Relaxed structures from a DFT study of SiHI adsorbed on Si/Ti-terminated Ti5Si3(0001)

They can include metastable forms and reference structures, such as a clean host or a free molecule. Learned potentials proposed many of the starting structures, and made any amorphous part.

A slab (HISi37Ti54, net moment 0.4 μB), relaxed in rev-vdW-DF2 with the first 48 atoms held:
93
Lattice="12.894 0 0 -6.447 11.1665 0 0 0 25" pbc="T T F"
Si 6.447 0.807 6
Si 2.525 1.458 6
Si 10.369 1.458 6
Ti 0 1.858 6
Ti 4.838 2.793 6
Ti 8.056 2.793 6
Si 0 4.529 6
Si 3.922 5.18 6
Si 8.972 5.18 6
Ti 6.447 5.58 6
Ti -1.609 6.515 6
Ti 1.609 6.515 6
Si 6.447 8.251 6
Si -2.525 8.902 6
Si 2.525 8.902 6
Ti 0 9.303 6
Ti -4.838 10.237 6
Ti 4.838 10.237 6
Ti 4.298 0 7.276
Ti 8.596 0 7.276
Ti -2.149 3.722 7.276
Ti 2.149 3.722 7.276
Ti -4.298 7.444 7.276
Ti 4.298 7.444 7.276
Ti 1.609 0.929 8.552
Ti 11.285 0.929 8.552
Ti 6.447 1.864 8.552
Si 3.922 2.264 8.552
Si 8.972 2.264 8.552
Si 0 2.915 8.552
Ti 4.838 4.651 8.552
Ti 8.056 4.651 8.552
Ti 0 5.586 8.552
Si -2.525 5.987 8.552
Si 2.525 5.987 8.552
Si 6.447 6.637 8.552
Ti -1.609 8.373 8.552
Ti 1.609 8.373 8.552
Ti 6.447 9.308 8.552
Si -3.922 9.709 8.552
Si 3.922 9.709 8.552
Si 0 10.36 8.552
Ti 4.298 0 9.829
Ti 8.596 0 9.829
Ti -2.149 3.722 9.829
Ti 2.149 3.722 9.829
Ti -4.298 7.444 9.829
Ti 4.298 7.444 9.829
Ti 4.865 2.811 11.037
Ti 8.025 2.81 11.046
Ti 6.441 5.551 11.04
Si 2.567 1.483 11.122
Si 10.329 1.483 11.118
Ti 0.001 1.828 11.084
Si 0.001 4.504 11.08
Si 3.892 5.196 11.101
Si 8.998 5.196 11.1
Ti -1.58 6.53 11.08
Ti 1.583 6.533 11.082
Si 6.448 8.207 11.111
Si -2.548 8.912 11.081
Si 2.557 8.916 11.091
Ti 0.004 9.265 11.076
Ti -4.862 10.253 11.087
Ti 4.868 10.255 11.085
Si 6.446 0.776 11.154
Ti -2.117 3.743 12.534
Ti 2.118 3.749 12.533
Ti 4.29 7.433 12.546
Ti -4.275 7.452 12.537
Ti -2.15 11.12 12.529
Ti 2.149 11.142 12.537
Ti 1.606 0.922 13.481
Ti 11.278 0.928 13.483
Ti 4.832 4.612 13.509
Ti 8.095 4.654 13.522
Ti 0.007 5.562 13.474
Ti -1.628 8.393 13.472
Ti 1.632 8.385 13.474
Ti 6.447 9.29 13.48
Ti 6.434 1.876 13.633
Si 3.897 2.248 13.551
Si 8.984 2.267 13.591
Si 6.46 6.613 13.614
Si 0.001 2.868 13.696
Si -2.474 6.016 13.683
Si 2.491 6.008 13.693
Si -3.962 9.723 13.7
Si 3.958 9.72 13.684
Si 0.003 10.315 13.669
Si 6.586 4.089 15.339
H 5.076 4.534 15.505
I 6.299 1.72 16.483

A slab (HISi37Ti54, net moment 0.8 μB), relaxed in rev-vdW-DF2 with the first 48 atoms held:
93
Lattice="12.894 0 0 -6.447 11.1665 0 0 0 25" pbc="T T F"
Si 6.447 0.807 6
Si 2.525 1.458 6
Si 10.369 1.458 6
Ti 0 1.858 6
Ti 4.838 2.793 6
Ti 8.056 2.793 6
Si 0 4.529 6
Si 3.922 5.18 6
Si 8.972 5.18 6
Ti 6.447 5.58 6
Ti -1.609 6.515 6
Ti 1.609 6.515 6
Si 6.447 8.251 6
Si -2.525 8.902 6
Si 2.525 8.902 6
Ti 0 9.303 6
Ti -4.838 10.237 6
Ti 4.838 10.237 6
Ti 4.298 0 7.276
Ti 8.596 0 7.276
Ti -2.149 3.722 7.276
Ti 2.149 3.722 7.276
Ti -4.298 7.444 7.276
Ti 4.298 7.444 7.276
Ti 1.609 0.929 8.552
Ti 11.285 0.929 8.552
Ti 6.447 1.864 8.552
Si 3.922 2.264 8.552
Si 8.972 2.264 8.552
Si 0 2.915 8.552
Ti 4.838 4.651 8.552
Ti 8.056 4.651 8.552
Ti 0 5.586 8.552
Si -2.525 5.987 8.552
Si 2.525 5.987 8.552
Si 6.447 6.637 8.552
Ti -1.609 8.373 8.552
Ti 1.609 8.373 8.552
Ti 6.447 9.308 8.552
Si -3.922 9.709 8.552
Si 3.922 9.709 8.552
Si 0 10.36 8.552
Ti 4.298 0 9.829
Ti 8.596 0 9.829
Ti -2.149 3.722 9.829
Ti 2.149 3.722 9.829
Ti -4.298 7.444 9.829
Ti 4.298 7.444 9.829
Ti -0.001 9.261 11.021
Si 6.446 0.745 11.143
Si 2.537 1.473 11.069
Si 10.346 1.475 11.077
Ti -0.005 1.825 11.071
Ti 4.866 2.805 11.09
Ti 8.03 2.799 11.072
Si 0.002 4.493 11.072
Si 3.884 5.2 11.11
Si 8.997 5.194 11.1
Ti 6.44 5.545 11.089
Ti -1.58 6.529 11.077
Ti 1.581 6.531 11.055
Si 6.44 8.219 11.087
Si -2.555 8.922 11.143
Si 2.549 8.915 11.123
Ti -4.874 10.253 11.08
Ti 4.864 10.255 11.083
Ti 4.222 0.045 12.525
Ti 8.654 0.012 12.531
Ti 2.148 3.691 12.531
Ti 10.754 3.7 12.534
Ti 4.304 7.453 12.546
Ti 8.548 7.456 12.536
Ti 8.011 4.627 13.447
Si -0.015 10.472 13.433
Ti 1.612 0.922 13.461
Ti 11.274 0.921 13.459
Ti 6.447 1.929 13.468
Ti 4.801 4.667 13.498
Ti 0.019 5.503 13.466
Ti 1.561 8.393 13.534
Ti 6.441 9.277 13.479
Si -2.554 6.008 13.573
Si 2.494 6.002 13.626
Ti -1.593 8.409 13.598
Si 3.951 2.298 13.718
Si 8.948 2.289 13.692
Si 0.002 2.855 13.678
Si 6.432 6.589 13.704
Si -3.951 9.712 13.678
Si 3.945 9.71 13.694
Si -1.144 6.037 15.566
I -0.061 8.517 16.058
H -2.179 6.109 16.659
